Relaxed point defects in PoCa15S14 (P-3m1)

Each is one defect in a periodic cell, named by the atoms that it adds and removes. Nearby atoms may have rearranged, and its site needn't be the most stable one. Unless it was free, the lattice is the bulk crystal's, which may come from another functional.

One S vacancy (Ca105Po7S97), relaxed in r2SCAN:
209
Lattice="-10.1574 -3.5186 0 8.1259 -7.0373 0 0 0 49.9016" pbc="T T T"
Po -2.032 -10.553 -0.004
Po -4.06 -7.039 -0.004
Po -0.003 -7.039 -0.004
Po 2.031 -3.519 -0.003
Ca -2.031 -8.21 2.079
Ca 2.032 -8.21 2.076
Ca -8.126 -4.691 2.077
Ca -4.064 -4.691 2.076
Ca 0 -4.692 2.077
Ca 4.064 -4.692 2.077
Ca -2.031 -1.174 2.076
S 0.001 -9.383 3.701
S -6.095 -5.864 3.7
S -2.032 -5.864 3.701
S 2.032 -5.864 3.7
S 6.094 -5.865 3.701
S -4.063 -2.346 3.699
S 0 -2.346 3.7
Ca -4.063 -7.037 5.337
Ca 0 -7.037 5.337
Ca 4.063 -7.038 5.337
Ca -6.094 -3.519 5.337
Ca -2.032 -3.518 5.337
Ca 2.031 -3.519 5.336
Ca 0 0 5.337
S -2.031 -8.21 6.971
S 2.031 -8.21 6.971
S -8.126 -4.692 6.971
S -4.063 -4.692 6.971
S 0 -4.691 6.971
S 4.063 -4.692 6.971
S -2.031 -1.173 6.971
Ca 0 -9.383 8.606
Ca -6.094 -5.864 8.606
Ca -2.031 -5.864 8.606
Ca 2.031 -5.864 8.606
Ca 6.094 -5.864 8.606
Ca -4.063 -2.346 8.606
Ca 0 -2.346 8.606
S -4.063 -7.037 10.24
S 0 -7.037 10.24
S 4.063 -7.037 10.24
S -6.094 -3.519 10.24
S -2.031 -3.519 10.24
S 2.031 -3.519 10.24
S 0 0 10.24
Ca -2.031 -8.21 11.875
Ca 2.031 -8.21 11.875
Ca -8.126 -4.692 11.875
Ca -4.063 -4.692 11.875
Ca 0 -4.692 11.875
Ca 4.063 -4.692 11.875
Ca -2.031 -1.173 11.875
S 0 -9.383 13.51
S -6.094 -5.864 13.51
S -2.031 -5.864 13.51
S 2.031 -5.864 13.51
S 6.094 -5.864 13.51
S -4.063 -2.346 13.51
S 0 -2.346 13.51
Ca -4.063 -7.037 15.144
Ca 0 -7.037 15.144
Ca 4.063 -7.037 15.144
Ca -6.094 -3.519 15.144
Ca -2.031 -3.519 15.144
Ca 2.031 -3.519 15.144
Ca 0 0 15.144
S -2.031 -8.21 16.779
S 2.031 -8.21 16.779
S -8.126 -4.692 16.779
S -4.063 -4.692 16.779
S 0 -4.692 16.779
S 4.063 -4.692 16.779
S -2.031 -1.173 16.779
Ca 0 -9.383 18.413
Ca -6.094 -5.864 18.413
Ca -2.031 -5.864 18.413
Ca 2.031 -5.864 18.413
Ca 6.094 -5.864 18.413
Ca -4.063 -2.346 18.413
Ca 0 -2.346 18.413
S -4.063 -7.037 20.048
S 0 -7.037 20.048
S 4.063 -7.037 20.048
S -6.094 -3.519 20.048
S -2.031 -3.519 20.048
S 2.031 -3.519 20.048
S 0 0 20.048
Ca -2.031 -8.21 21.682
Ca 2.031 -8.21 21.682
Ca -8.126 -4.692 21.682
Ca -4.063 -4.692 21.682
Ca 0 -4.692 21.682
Ca 4.063 -4.692 21.682
Ca -2.031 -1.173 21.682
S 0 -9.383 23.317
S -6.094 -5.864 23.317
S -2.031 -5.864 23.317
S 2.031 -5.864 23.317
S 6.094 -5.864 23.317
S -4.063 -2.346 23.317
S 0 -2.346 23.317
Ca -4.063 -7.037 24.951
Ca 0 -7.037 24.951
Ca 4.063 -7.037 24.951
Ca -6.094 -3.519 24.951
Ca -2.031 -3.519 24.951
Ca 2.031 -3.519 24.951
Ca 0 0 24.951
S -2.031 -8.21 26.586
S 2.031 -8.21 26.586
S -8.126 -4.692 26.586
S -4.063 -4.692 26.586
S 0 -4.692 26.586
S 4.063 -4.692 26.586
S -2.031 -1.173 26.586
Ca 0 -9.383 28.22
Ca -6.094 -5.864 28.22
Ca -2.031 -5.864 28.22
Ca 2.031 -5.864 28.22
Ca 6.094 -5.864 28.22
Ca -4.063 -2.346 28.22
Ca 0 -2.346 28.22
S -4.063 -7.037 29.855
S 0 -7.037 29.855
S 4.063 -7.037 29.855
S -6.094 -3.519 29.855
S -2.031 -3.519 29.855
S 2.031 -3.519 29.855
S 0 0 29.855
Ca -2.031 -8.21 31.49
Ca 2.031 -8.21 31.49
Ca -8.126 -4.692 31.49
Ca -4.063 -4.692 31.49
Ca 0 -4.692 31.49
Ca 4.063 -4.692 31.49
Ca -2.031 -1.173 31.49
S 0 -9.383 33.124
S -6.094 -5.864 33.124
S -2.031 -5.864 33.124
S 2.031 -5.864 33.124
S 6.094 -5.864 33.124
S -4.063 -2.346 33.125
S 0 -2.346 33.124
Ca -4.063 -7.037 34.759
Ca 0 -7.037 34.759
Ca 4.063 -7.037 34.759
Ca -6.094 -3.519 34.759
Ca -2.031 -3.519 34.759
Ca 2.031 -3.519 34.759
Ca 0 0 34.759
S -2.031 -8.21 36.394
S 2.031 -8.21 36.394
S -8.126 -4.692 36.394
S -4.063 -4.692 36.394
S 0 -4.691 36.394
S 4.063 -4.692 36.394
S -2.031 -1.173 36.394
Ca 0 -9.383 38.028
Ca -6.095 -5.865 38.028
Ca -2.032 -5.865 38.028
Ca 2.031 -5.864 38.028
Ca 6.095 -5.864 38.028
Ca -4.063 -2.346 38.028
Ca 0 -2.346 38.028
S -4.063 -7.038 39.663
S -0.001 -7.037 39.663
S 4.063 -7.037 39.663
S -6.095 -3.519 39.663
S -2.031 -3.519 39.663
S 2.031 -3.519 39.664
S 0 0 39.663
Ca -2.031 -8.21 41.299
Ca 2.031 -8.21 41.297
Ca -8.125 -4.691 41.298
Ca -4.062 -4.692 41.297
Ca -0.001 -4.691 41.298
Ca 4.063 -4.692 41.298
Ca -2.031 -1.172 41.297
S -0.003 -9.381 42.936
S -6.091 -5.866 42.932
S -2.032 -5.868 42.936
S 2.028 -5.866 42.932
S 6.098 -5.863 42.936
S -4.063 -2.346 42.929
S 0 -2.342 42.932
Ca -4.064 -7.037 44.566
Ca 0.001 -7.036 44.566
Ca 4.063 -7.038 44.563
Ca -6.094 -3.518 44.563
Ca -2.032 -3.519 44.563
Ca 2.031 -3.519 44.563
Ca 0.001 -0.001 44.566
S 2.029 -8.211 46.196
S -8.124 -4.69 46.197
S -4.061 -4.693 46.196
S -0.002 -4.691 46.197
S 4.063 -4.694 46.197
S -2.031 -1.171 46.196
Ca -0.003 -9.382 47.816
Ca -6.091 -5.868 47.819
Ca -2.031 -5.867 47.816
Ca 2.027 -5.866 47.819
Ca 6.097 -5.863 47.816
Ca -4.063 -2.346 47.818
Ca 0.001 -2.341 47.819
Po 4.066 -7.035 49.894
Po -6.098 -3.517 49.894
Po -2.031 -3.522 49.894
